Relaxed structures: I4/mmm Tb2O2Te(101) on P-421m BaSe3(100)

5 cells of Tb2O2Te(101) on 4 of BaSe3(100), with [1-3-1] along [001]; the film is strained by +0.5% and −3.6% in the plane and +1.3% along its normal. The learned potential PET-MAD placed the film on the substrate, for up to three pairs of terminations. DFT then relaxed up to 6 Å on each side of the interface, with the rest of the substrate held and the rest of the film rigid, and the same atoms of each slab alone.

The interface (28 Ba, 60 O, 84 Se, 60 Tb and 30 Te atoms), relaxed in r2SCAN+rVV10:
262
Lattice="-8.4572 0 0 -4.2286 -14.6151 0 0 0 61.44" pbc="T T F"
Se -10.578 -12.609 6.545
Se -6.35 -12.609 6.545
Se -6.35 -5.302 6.545
Se -2.121 -5.302 6.545
Se -7.679 -11.165 7.844
Se -3.45 -11.165 7.844
Se -7.679 -3.857 7.844
Se -3.45 -3.857 7.844
Ba -8.434 -14.527 8.247
Ba -4.206 -14.527 8.247
Ba -8.434 -7.22 8.247
Ba -4.206 -7.22 8.247
Se -10.606 -9.658 9.24
Se -6.377 -9.658 9.24
Se -6.377 -2.351 9.24
Se -2.148 -2.351 9.24
Se -10.513 -13.155 10.326
Se -6.284 -13.155 10.326
Se -6.284 -5.848 10.326
Se -2.055 -5.848 10.326
Ba -8.441 -10.903 11.641
Ba -4.212 -10.903 11.641
Ba -8.441 -3.595 11.641
Ba -4.212 -3.595 11.641
Se -9.19 -14.573 11.723
Se -4.962 -14.573 11.723
Se -9.19 -7.266 11.723
Se -4.962 -7.266 11.723
Se -10.513 -8.705 13.067
Se -6.285 -8.705 13.067
Se -6.285 -1.398 13.067
Se -2.056 -1.398 13.067
Se -10.63 -12.359 13.926
Se -6.401 -12.359 13.926
Se -6.401 -5.051 13.926
Se -2.172 -5.051 13.926
Se -7.733 -10.961 15.323
Se -3.504 -10.961 15.323
Ba -8.457 -7.308 15.323
Ba -4.229 -7.308 15.323
Se -7.733 -3.654 15.323
Se -3.504 -3.654 15.323
Ba -4.229 0 15.323
Ba 0 0 15.323
Se -10.63 -9.564 16.721
Se -6.401 -9.564 16.721
Se -6.401 -2.256 16.721
Se -2.172 -2.256 16.721
Se -10.513 -13.218 17.58
Se -6.285 -13.218 17.58
Se -6.285 -5.91 17.58
Se -2.056 -5.91 17.58
Ba -8.457 -10.961 18.977
Ba -4.229 -10.961 18.977
Se -9.182 -7.308 18.977
Se -4.953 -7.308 18.977
Ba -8.457 -3.654 18.977
Ba -4.229 -3.654 18.977
Se -4.953 0 18.977
Se -0.724 0 18.977
Se -10.513 -8.705 20.375
Se -6.285 -8.705 20.375
Se -6.285 -1.398 20.375
Se -2.056 -1.398 20.375
Se -10.63 -12.359 21.233
Se -6.401 -12.359 21.233
Se -6.401 -5.051 21.233
Se -2.172 -5.051 21.233
Se -7.733 -10.961 22.631
Se -3.504 -10.961 22.631
Ba -8.457 -7.308 22.631
Ba -4.229 -7.308 22.631
Se -7.733 -3.654 22.631
Se -3.504 -3.654 22.631
Ba -4.229 0 22.631
Ba 0 0 22.631
Se -10.63 -9.564 24.028
Se -6.401 -9.564 24.028
Se -6.401 -2.256 24.028
Se -2.172 -2.256 24.028
Se -10.513 -13.218 24.887
Se -6.285 -13.218 24.887
Se -6.285 -5.91 24.887
Se -2.056 -5.91 24.887
Ba -8.445 -10.995 26.245
Se -9.15 -7.297 26.25
Se -4.948 -7.336 26.227
Se -4.937 -0.011 26.249
Se -0.737 -0.042 26.222
Ba -4.218 -10.984 26.268
Ba -4.226 -3.715 26.334
Ba -8.429 -3.708 26.381
Se -10.449 -8.745 27.649
Se -6.297 -8.721 27.631
Se -2.089 -1.427 27.617
Se -6.255 -1.427 27.674
Se -10.559 -12.259 28.578
Se -6.462 -12.24 28.646
Se -2.174 -5.025 28.671
Se -6.356 -4.934 28.829
Ba -4.218 -14.562 29.552
Ba -4.159 -7.462 29.647
Ba -8.417 -7.314 29.787
Ba -4.244 -0.016 29.814
Se -3.455 -10.875 30.009
Se -7.782 -10.824 30.081
Se -3.449 -3.546 30.095
Se -7.628 -3.269 30.189
Se -2.057 -1.974 31.208
Se -6.248 -9.408 31.279
Se -10.547 -9.614 31.489
Se -6.483 -1.509 31.634
Tb -12.139 -14.538 33.923
Tb -9.753 -11.459 33.85
O -11.708 -12.399 33.989
Tb -7.116 -8.633 33.981
O -6.615 -6.511 34.014
Tb -4.618 -5.657 33.986
Tb -2.042 -2.82 33.959
O -1.462 -0.696 34.032
O -9.141 -9.367 34.064
O -4.076 -3.587 34.078
Te -9.153 -14.584 34.698
Te -10.102 -5.879 34.864
Te -6.768 -11.7 35.046
Te -4.184 -8.749 35.014
Te -7.579 -2.94 35.176
O -10.156 -11.123 35.941
O -4.177 -14.079 35.978
O -7.614 -8.185 36.039
O -5.075 -5.279 36.007
O -2.536 -2.338 36.01
Tb -3.755 -11.919 36.144
Tb -2.028 -0.194 36.148
Tb -9.677 -8.956 36.2
Tb -7.149 -6.037 36.203
Tb -4.593 -3.101 36.209
Tb -8.955 -12.149 37.544
Tb -6.411 -9.246 37.57
Tb -3.872 -6.327 37.57
Tb -1.331 -3.381 37.57
Tb -7.259 -0.49 37.572
O -11.028 -12.916 37.837
O -8.508 -9.99 37.862
O -5.957 -7.061 37.866
O -3.418 -4.152 37.855
O -0.888 -1.205 37.87
Te -4.25 -0.65 38.7
Te -5.925 -12.352 38.833
Te -3.392 -9.428 38.81
Te -9.316 -6.493 38.762
Te -6.764 -3.586 38.899
O -9.331 -11.826 39.739
O -6.794 -8.903 39.739
O -4.257 -5.98 39.739
O -1.72 -3.057 39.739
O -7.64 -0.134 39.739
Tb -11.38 -12.622 40.069
Tb -8.842 -9.699 40.069
Tb -6.305 -6.776 40.069
Tb -3.768 -3.853 40.069
Tb -1.231 -0.93 40.069
Tb -8.141 -12.867 41.309
Tb -5.604 -9.944 41.309
Tb -3.067 -7.021 41.309
Tb -8.987 -4.098 41.309
Tb -6.45 -1.175 41.309
O -10.19 -13.661 41.64
O -7.652 -10.738 41.64
O -5.115 -7.815 41.64
O -2.578 -4.892 41.64
O -8.498 -1.969 41.64
Te -5.112 -13.141 42.583
Te -11.032 -10.218 42.583
Te -8.495 -7.295 42.583
Te -5.957 -4.372 42.583
Te -3.42 -1.449 42.583
O -8.492 -12.617 43.522
O -5.955 -9.694 43.522
O -3.417 -6.771 43.522
O -9.337 -3.848 43.522
O -6.8 -0.925 43.522
Tb -10.54 -13.413 43.853
Tb -8.003 -10.49 43.853
Tb -5.466 -7.567 43.853
Tb -2.928 -4.644 43.853
Tb -8.848 -1.721 43.853
Tb -7.301 -13.658 45.093
Tb -4.764 -10.735 45.093
Tb -10.684 -7.812 45.093
Tb -8.147 -4.889 45.093
Tb -5.61 -1.966 45.093
O -9.35 -14.453 45.424
O -6.813 -11.53 45.424
O -4.276 -8.607 45.424
O -1.738 -5.684 45.424
O -7.658 -2.761 45.424
Te -4.272 -13.933 46.366
Te -10.192 -11.01 46.366
Te -7.655 -8.087 46.366
Te -5.118 -5.164 46.366
Te -2.58 -2.241 46.366
O -7.652 -13.409 47.306
O -5.115 -10.486 47.306
O -2.578 -7.563 47.306
O -8.498 -4.64 47.306
O -5.96 -1.717 47.306
Tb -9.7 -14.205 47.636
Tb -7.163 -11.282 47.636
Tb -4.626 -8.359 47.636
Tb -2.089 -5.436 47.636
Tb -8.009 -2.513 47.636
Tb -6.462 -14.45 48.877
Tb -3.925 -11.527 48.877
Tb -9.845 -8.604 48.877
Tb -7.307 -5.681 48.877
Tb -4.77 -2.758 48.877
O -5.973 -12.321 49.207
O -3.436 -9.398 49.207
O -9.356 -6.475 49.207
O -6.819 -3.552 49.207
O -4.282 -0.629 49.207
Te -9.352 -11.801 50.15
Te -6.815 -8.878 50.15
Te -4.278 -5.955 50.15
Te -1.741 -3.032 50.15
Te -7.661 -0.109 50.15
O -6.8 -14.168 51.076
O -4.263 -11.245 51.076
O -10.183 -8.322 51.076
O -7.645 -5.399 51.076
O -5.108 -2.476 51.076
Tb -6.348 -11.988 51.353
Tb -3.811 -9.065 51.353
Tb -9.731 -6.142 51.353
Tb -7.193 -3.219 51.353
Tb -4.656 -0.296 51.353
Tb -11.547 -12.276 52.709
Tb -9.01 -9.353 52.709
Tb -6.473 -6.43 52.709
Tb -3.936 -3.507 52.709
Tb -1.399 -0.584 52.709
O -5.142 -13.046 52.913
O -11.062 -10.123 52.913
O -8.525 -7.2 52.913
O -5.988 -4.277 52.913
O -3.451 -1.354 52.913
Te -8.595 -12.47 53.91
Te -6.058 -9.547 53.91
Te -3.521 -6.624 53.91
Te -9.441 -3.701 53.91
Te -6.904 -0.778 53.91
Tb -5.648 -12.595 54.9
O -3.655 -11.767 54.904
Tb -3.111 -9.672 54.9
O -9.575 -8.844 54.904
Tb -9.031 -6.748 54.9
O -7.038 -5.921 54.904
Tb -6.494 -3.825 54.9
O -4.5 -2.998 54.904
Tb -3.957 -0.903 54.9
O -1.963 -0.075 54.904

The strained slab of I4/mmm Tb2O2Te(101) alone (60 O, 60 Tb and 30 Te atoms), relaxed in r2SCAN+rVV10:
150
Lattice="-8.4572 0 0 -4.2286 -14.6151 0 0 0 34.56" pbc="T T F"
Tb -12.175 -14.51 6.822
O -11.653 -12.4 6.827
Tb -9.638 -11.587 6.822
O -9.116 -9.477 6.827
Tb -7.101 -8.664 6.822
O -6.579 -6.554 6.827
Tb -4.564 -5.741 6.822
O -4.042 -3.631 6.827
Tb -2.027 -2.818 6.822
O -1.505 -0.708 6.827
Te -6.707 -11.697 7.811
Te -4.169 -8.774 7.811
Te -10.089 -5.851 7.811
Te -7.552 -2.928 7.811
Te -5.015 -0.005 7.811
O -4.226 -14.056 8.81
O -10.146 -11.133 8.81
O -7.609 -8.21 8.81
O -5.072 -5.287 8.81
O -2.535 -2.364 8.81
Tb -3.761 -11.89 9.003
Tb -9.681 -8.967 9.003
Tb -7.144 -6.044 9.003
Tb -4.606 -3.121 9.003
Tb -2.069 -0.198 9.003
Tb -8.936 -12.193 10.377
Tb -6.399 -9.27 10.377
Tb -3.862 -6.347 10.377
Tb -1.325 -3.424 10.377
Tb -7.245 -0.501 10.377
O -11.031 -12.931 10.658
O -8.494 -10.008 10.658
O -5.957 -7.085 10.658
O -3.42 -4.162 10.658
O -0.882 -1.238 10.658
Te -5.929 -12.377 11.606
Te -3.392 -9.454 11.606
Te -9.312 -6.531 11.606
Te -6.774 -3.608 11.606
Te -4.237 -0.685 11.606
O -9.329 -11.845 12.543
O -6.792 -8.922 12.543
O -4.255 -5.999 12.543
O -1.718 -3.076 12.543
O -7.638 -0.152 12.543
Tb -11.378 -12.64 12.873
Tb -8.84 -9.717 12.873
Tb -6.303 -6.795 12.873
Tb -3.766 -3.872 12.873
Tb -1.229 -0.949 12.873
Tb -8.139 -12.886 14.113
Tb -5.602 -9.963 14.113
Tb -3.065 -7.04 14.113
Tb -8.985 -4.117 14.113
Tb -6.448 -1.194 14.113
O -10.188 -13.68 14.444
O -7.65 -10.757 14.444
O -5.113 -7.834 14.444
O -2.576 -4.911 14.444
O -8.496 -1.988 14.444
Te -5.11 -13.16 15.386
Te -11.03 -10.237 15.386
Te -8.493 -7.314 15.386
Te -5.955 -4.391 15.386
Te -3.418 -1.468 15.386
O -8.49 -12.636 16.326
O -5.953 -9.713 16.326
O -3.415 -6.79 16.326
O -9.336 -3.867 16.326
O -6.798 -0.944 16.326
Tb -10.538 -13.432 16.657
Tb -8.001 -10.509 16.657
Tb -5.464 -7.586 16.657
Tb -2.927 -4.663 16.657
Tb -8.847 -1.74 16.657
Tb -7.299 -13.677 17.897
Tb -4.762 -10.754 17.897
Tb -10.682 -7.831 17.897
Tb -8.145 -4.908 17.897
Tb -5.608 -1.985 17.897
O -9.348 -14.472 18.228
O -6.811 -11.549 18.228
O -4.274 -8.626 18.228
O -1.736 -5.702 18.228
O -7.657 -2.78 18.228
Te -4.27 -13.952 19.17
Te -10.19 -11.029 19.17
Te -7.653 -8.106 19.17
Te -5.116 -5.183 19.17
Te -2.579 -2.26 19.17
O -7.65 -13.428 20.11
O -5.113 -10.505 20.11
O -2.576 -7.582 20.11
O -8.496 -4.659 20.11
O -5.959 -1.736 20.11
Tb -9.698 -14.224 20.44
Tb -7.161 -11.301 20.44
Tb -4.624 -8.377 20.44
Tb -2.087 -5.454 20.44
Tb -8.007 -2.531 20.44
Tb -6.46 -14.469 21.68
Tb -3.923 -11.546 21.68
Tb -9.843 -8.622 21.68
Tb -7.305 -5.699 21.68
Tb -4.768 -2.776 21.68
O -5.971 -12.34 22.011
O -3.434 -9.417 22.011
O -9.354 -6.494 22.011
O -6.817 -3.571 22.011
O -4.28 -0.648 22.011
Te -9.351 -11.82 22.953
Te -6.813 -8.897 22.953
Te -4.276 -5.974 22.953
Te -1.739 -3.051 22.953
Te -7.659 -0.128 22.953
O -6.798 -14.187 23.88
O -4.261 -11.264 23.88
O -10.181 -8.341 23.88
O -7.643 -5.418 23.88
O -5.106 -2.495 23.88
Tb -6.346 -12.007 24.156
Tb -3.809 -9.084 24.156
Tb -9.729 -6.161 24.156
Tb -7.191 -3.238 24.156
Tb -4.654 -0.315 24.156
Tb -11.545 -12.295 25.513
Tb -9.008 -9.372 25.513
Tb -6.471 -6.449 25.513
Tb -3.934 -3.526 25.513
Tb -1.397 -0.603 25.513
O -5.14 -13.065 25.716
O -11.06 -10.142 25.716
O -8.523 -7.219 25.716
O -5.986 -4.296 25.716
O -3.449 -1.373 25.716
Te -8.593 -12.489 26.714
Te -6.056 -9.566 26.714
Te -3.519 -6.643 26.714
Te -9.439 -3.72 26.714
Te -6.902 -0.797 26.714
Tb -5.646 -12.613 27.703
O -3.653 -11.786 27.708
Tb -3.109 -9.69 27.703
O -9.573 -8.863 27.708
Tb -9.029 -6.767 27.703
O -7.036 -5.94 27.708
Tb -6.492 -3.844 27.703
O -4.499 -3.017 27.708
Tb -3.955 -0.921 27.703
O -1.962 -0.094 27.708
